Relaxed structures: In0.5625Al0.4375P/In0.5625Al0.4375As0.3125P0.6875 on In0.5625Al0.4375P(001)

Each layer is strained to the substrate's lattice, and an alloy is one quasirandom cell.

Bulk In0.5625Al0.4375As0.3125P0.6875, strained in its (001) plane (7 Al, 5 As, 9 In and 11 P atoms), relaxed in r2SCAN+rVV10:
32
Lattice="8.0624 0 0 0 8.0624 0 0 0 11.6189" pbc="T T T"
Al 3.982 0.008 0.621
In 0.057 0.054 0.663
Al -0.001 3.976 0.686
Al 4.024 4.021 0.655
P 6.033 4.029 1.944
As 2.025 3.933 2.082
As 5.931 8.051 2.06
As 2.149 0.093 2.208
Al 2.094 2.058 3.633
In 5.961 2.086 3.582
In 6.008 5.965 3.61
In 2.044 6.005 3.651
As 0.092 2.02 5.002
P 3.925 2.14 5.119
P 8.056 6.04 5.095
P 4.026 5.935 5.205
In 3.983 0.028 6.562
In 0.057 4.046 6.625
Al 3.986 4.015 6.575
In 0.054 8.045 6.616
P 5.929 4.014 7.902
P 6.034 0.014 8.016
P 2.151 4.028 8.103
P 2.04 0.007 8.217
In 5.961 6.012 9.449
Al 2.055 2.055 9.485
In 6.012 2.05 9.477
Al 2.096 6.014 9.455
P 0.097 2.136 10.831
P 3.935 2.024 10.948
As 0.098 5.932 10.854
P 3.919 6.037 10.97

A superlattice of the two layers (22 Al, 9 As, 26 In and 39 P atoms), relaxed in r2SCAN:
96
Lattice="8.0624 0 0 0 8.0624 0 0 0 34.4773" pbc="T T T"
Al 4.036 4.034 0.767
In 8.042 4.054 0.762
In 8.03 8.03 0.798
In 4.044 8.058 0.768
P 2.107 4.128 2.14
P 5.942 4.013 2.205
P 2.014 7.966 2.284
P 6.03 0.011 2.362
In 2.024 2.065 3.623
Al 6.027 2.064 3.598
Al 2.03 5.996 3.583
Al 6.02 5.993 3.564
P 4.033 5.94 4.893
P 8.049 5.929 4.858
P 4.146 2.113 5.021
P 7.938 2.12 4.994
Al 8.023 4.066 6.343
Al 4.062 4.066 6.353
In 4.066 8.021 6.356
In 8.015 8.018 6.35
P 2.011 4.037 7.593
P 6.044 4.15 7.714
P 2.017 0.004 7.803
P 6.033 7.959 7.926
In 2.033 2.083 9.226
In 6.031 2.079 9.229
In 2.031 5.989 9.225
Al 6.033 5.996 9.225
P 7.952 6.018 10.592
P 0.001 2.033 10.717
P 4.145 5.928 10.665
P 4.033 2.127 10.792
Al 4.068 4.07 12.142
In 4.067 8.019 12.137
In 8.024 8.016 12.148
In 8.019 4.069 12.19
P 2.133 4.161 13.505
P 5.921 4.043 13.641
P 2.017 7.945 13.621
P 6.042 8.054 13.736
In 2.056 2.06 14.935
Al 6.012 2.044 14.965
Al 2.047 6.01 14.973
Al 6.016 6.022 14.997
P 0.01 5.932 16.248
P 7.966 2.133 16.29
P 4.136 2.021 16.41
P 4.022 6.04 16.35
Al 4.084 4.043 17.695
Al 8.015 4.037 17.689
In 0.009 8.061 17.675
Al 4.042 8.052 17.664
As 2.021 3.942 19.046
P 6.047 4.067 19.029
As 2.141 0.091 19.176
As 5.941 8.029 19.15
Al 2.091 2.063 20.612
In 5.977 2.093 20.621
In 2.046 6.004 20.641
In 6.013 5.969 20.71
As 0.113 2.024 22.024
P 3.913 2.144 22.125
P 0.026 6.041 22.139
P 3.998 5.936 22.245
In 3.976 0.037 23.586
Al 3.978 4.01 23.602
In 0.066 8.053 23.648
In 0.068 4.042 23.658
P 5.93 4.012 24.927
P 6.034 0.016 25.038
P 2.154 4.024 25.139
P 2.044 0.009 25.255
In 6.012 2.05 26.51
Al 2.055 2.055 26.518
Al 2.096 6.012 26.487
In 5.965 6.014 26.48
P 0.101 2.135 27.863
As 0.104 5.93 27.892
P 3.929 2.025 27.979
P 3.916 6.034 28.002
Al 3.973 0.008 29.266
In 0.075 0.056 29.321
Al 0.01 3.969 29.342
Al 4.015 4.017 29.307
P 6.031 4.014 30.577
As 5.93 0 30.681
As 2.029 3.928 30.764
As 2.161 0.094 30.883
In 5.952 2.079 32.225
In 6.007 5.969 32.203
Al 2.107 2.052 32.327
In 2.049 6.006 32.338
As 0.069 2.004 33.658
P 8.013 6.05 33.721
P 3.953 2.129 33.815
P 4.077 5.931 33.848
